Relaxed structures: P63/mmc Ti(0001) on P63/mmc SrIn2P2(0001)

13 cells of Ti(0001) on 7 of SrIn2P2(0001), with [2-750] along [5-4-10]; the film is strained by +2.9% and +2.9% in the plane and −1.8% along its normal. The learned potential PET-MAD placed the film on the substrate, for up to three pairs of terminations. DFT then relaxed up to 6 Å on each side of the interface, with the rest of the substrate held and the rest of the film rigid, and the same atoms of each slab alone.

The interface (In42P42Sr21Ti65), relaxed in r2SCAN+rVV10:
170
Lattice="-2.0538 10.6718 0 -8.2152 -7.1145 0 0 0 50.4" pbc="T T F"
In -8.216 -2.37 7.404
In -4.108 -2.37 7.404
In -6.162 1.188 7.404
In -2.054 1.188 7.404
In -8.216 4.745 7.404
In -4.108 4.745 7.404
In -2.054 8.302 7.404
P -8.215 -4.74 8.617
P -6.161 -1.183 8.617
P -2.054 -1.183 8.617
P -8.215 2.375 8.617
P -4.108 2.375 8.617
P -6.161 5.932 8.617
P -2.054 5.932 8.617
Sr -6.161 -3.556 10.544
Sr -8.215 0.002 10.544
Sr -4.107 0.002 10.544
Sr 0 0.002 10.544
Sr -6.161 3.559 10.544
Sr -2.054 3.559 10.544
Sr -4.107 7.116 10.544
P -8.215 -2.372 12.527
P -4.108 -2.372 12.527
P -6.161 1.186 12.527
P -2.054 1.186 12.527
P -8.215 4.743 12.527
P -4.108 4.743 12.527
P -2.054 8.3 12.527
In -8.215 -4.743 13.661
In -6.161 -1.186 13.661
In -2.054 -1.186 13.661
In -8.215 2.372 13.661
In -4.108 2.372 13.661
In -6.161 5.929 13.661
In -2.054 5.929 13.661
In -8.215 -4.743 16.44
In -6.161 -1.186 16.44
In -2.054 -1.186 16.44
In -8.215 2.372 16.44
In -4.108 2.372 16.44
In -6.161 5.929 16.44
In -2.054 5.929 16.44
P -8.215 -2.372 17.575
P -4.108 -2.372 17.575
P -6.161 1.186 17.575
P -2.054 1.186 17.575
P -8.215 4.743 17.575
P -4.108 4.743 17.575
P -2.054 8.3 17.575
Sr -6.161 -3.557 19.521
Sr -8.215 0 19.521
Sr -4.108 0 19.521
Sr 0 0 19.521
Sr -6.161 3.557 19.521
Sr -2.054 3.557 19.521
Sr -4.108 7.115 19.521
P -8.215 -4.743 21.467
P -6.161 -1.186 21.467
P -2.054 -1.186 21.467
P -8.215 2.372 21.467
P -4.108 2.372 21.467
P -6.161 5.929 21.467
P -2.054 5.929 21.467
In -8.215 -2.372 22.601
In -4.108 -2.372 22.601
In -6.161 1.186 22.601
In -2.054 1.186 22.601
In -8.215 4.743 22.601
In -4.108 4.743 22.601
In -2.054 8.3 22.601
In -8.215 -2.372 25.38
In -4.108 -2.372 25.38
In -6.161 1.186 25.38
In -2.054 1.186 25.38
In -8.215 4.743 25.38
In -4.108 4.743 25.38
In -2.054 8.3 25.38
P -8.215 -4.743 26.515
P -6.161 -1.186 26.515
P -2.054 -1.186 26.515
P -8.215 2.372 26.515
P -4.108 2.372 26.515
P -6.161 5.929 26.515
P -2.054 5.929 26.515
Sr -6.166 -3.544 28.442
Sr -8.278 -0.037 28.426
Sr -4.043 -0.04 28.432
Sr -2.06 3.544 28.44
Sr -10.25 3.557 28.439
Sr -6.156 3.632 28.43
Sr -4.105 7.115 28.476
P -8.229 -2.362 30.285
P -4.093 -2.348 30.347
P -2.048 1.164 30.282
P -4.128 4.739 30.342
P -8.195 4.753 30.29
P -2.028 8.28 30.339
In -8.214 -4.742 31.528
In -1.98 -1.17 31.598
In -2.064 5.87 31.601
In -6.2 5.971 31.605
In -6.178 -1.686 31.783
In -8.624 2.63 31.777
In -3.653 2.608 31.782
P -6.144 1.19 32.334
Ti -6.761 -5.801 33.961
Ti -7.993 -2.974 33.976
Ti -1.611 1.663 33.983
Ti -4.085 7.109 33.974
Ti -2.35 9.603 34.15
Ti -5.059 -3.285 34.153
Ti -3.353 -0.815 34.154
Ti -9.269 -0.232 34.159
Ti -2.811 4.359 34.152
Ti -5.8 4.596 34.159
Ti -6.349 -0.543 34.274
Ti -4.539 1.885 34.274
Ti -7.548 2.231 34.273
Ti -8.188 -4.745 36.166
Ti -7.305 5.587 36.249
Ti -3.404 -2.601 36.254
Ti -6.49 -2.342 36.325
Ti -1.754 -0.011 36.257
Ti -2.909 2.657 36.328
Ti -9.035 3.255 36.323
Ti -1.163 5.092 36.255
Ti -4.229 5.445 36.257
Ti -2.572 7.83 36.257
Ti -4.713 0.125 36.375
Ti -7.774 0.486 36.377
Ti -5.938 2.945 36.375
Ti -6.77 -5.751 38.571
Ti -5.032 -3.289 38.571
Ti -8.034 -3.015 38.571
Ti -3.294 -0.826 38.571
Ti -6.296 -0.552 38.571
Ti -9.298 -0.279 38.571
Ti -1.557 1.637 38.571
Ti -4.558 1.91 38.571
Ti -7.56 2.184 38.571
Ti -2.82 4.373 38.571
Ti -5.822 4.647 38.571
Ti -4.084 7.11 38.571
Ti -2.346 9.572 38.571
Ti -8.192 -4.749 40.888
Ti -3.453 -2.56 40.888
Ti -6.454 -2.286 40.888
Ti -1.715 -0.097 40.888
Ti -4.717 0.176 40.888
Ti -7.718 0.45 40.888
Ti -2.979 2.639 40.888
Ti -5.981 2.913 40.888
Ti -8.982 3.186 40.888
Ti -1.241 5.102 40.888
Ti -4.243 5.375 40.888
Ti -7.244 5.649 40.888
Ti -2.505 7.838 40.888
Ti -6.782 -5.749 43.017
Ti -5.044 -3.287 43.017
Ti -8.046 -3.013 43.017
Ti -3.307 -0.824 43.017
Ti -6.308 -0.55 43.017
Ti -9.31 -0.276 43.017
Ti -1.569 1.639 43.017
Ti -4.57 1.913 43.017
Ti -7.572 2.186 43.017
Ti -2.833 4.375 43.017
Ti -5.834 4.649 43.017
Ti -4.096 7.112 43.017
Ti -2.359 9.574 43.017

The strained slab of P63/mmc Ti(0001) alone (Ti65), relaxed in r2SCAN+rVV10:
65
Lattice="-2.0538 10.6718 0 -8.2152 -7.1145 0 0 0 22.4" pbc="T T F"
Ti -6.746 -5.738 6.789
Ti -5.01 -3.276 6.787
Ti -8.012 -3.002 6.785
Ti -3.272 -0.812 6.786
Ti -6.274 -0.54 6.787
Ti -9.274 -0.264 6.789
Ti -1.534 1.651 6.787
Ti -4.536 1.923 6.789
Ti -7.538 2.199 6.787
Ti -2.797 4.386 6.787
Ti -5.798 4.66 6.786
Ti -4.063 7.123 6.786
Ti -2.326 9.585 6.787
Ti -8.172 -4.736 8.893
Ti -3.433 -2.546 8.894
Ti -6.434 -2.274 8.893
Ti -1.695 -0.082 8.893
Ti -4.696 0.19 8.894
Ti -7.697 0.464 8.894
Ti -2.958 2.653 8.896
Ti -5.96 2.927 8.894
Ti -8.964 3.2 8.894
Ti -1.22 5.117 8.894
Ti -4.222 5.39 8.892
Ti -7.223 5.663 8.895
Ti -2.485 7.851 8.894
Ti -6.75 -5.75 11.202
Ti -5.012 -3.287 11.202
Ti -8.014 -3.014 11.202
Ti -3.275 -0.825 11.202
Ti -6.276 -0.551 11.202
Ti -9.278 -0.277 11.202
Ti -1.537 1.638 11.202
Ti -4.538 1.912 11.202
Ti -7.54 2.185 11.202
Ti -2.8 4.374 11.202
Ti -5.802 4.648 11.202
Ti -4.064 7.111 11.202
Ti -2.327 9.574 11.202
Ti -8.172 -4.748 13.519
Ti -3.433 -2.559 13.519
Ti -6.434 -2.285 13.519
Ti -1.695 -0.096 13.519
Ti -4.697 0.178 13.519
Ti -7.698 0.451 13.519
Ti -2.959 2.64 13.519
Ti -5.961 2.914 13.519
Ti -8.962 3.188 13.519
Ti -1.221 5.103 13.519
Ti -4.223 5.377 13.519
Ti -7.224 5.65 13.519
Ti -2.485 7.839 13.519
Ti -6.762 -5.748 15.648
Ti -5.024 -3.285 15.648
Ti -8.026 -3.011 15.648
Ti -3.287 -0.822 15.648
Ti -6.288 -0.549 15.648
Ti -9.29 -0.275 15.648
Ti -1.549 1.64 15.648
Ti -4.551 1.914 15.648
Ti -7.552 2.188 15.648
Ti -2.813 4.377 15.648
Ti -5.814 4.65 15.648
Ti -4.077 7.113 15.648
Ti -2.339 9.576 15.648
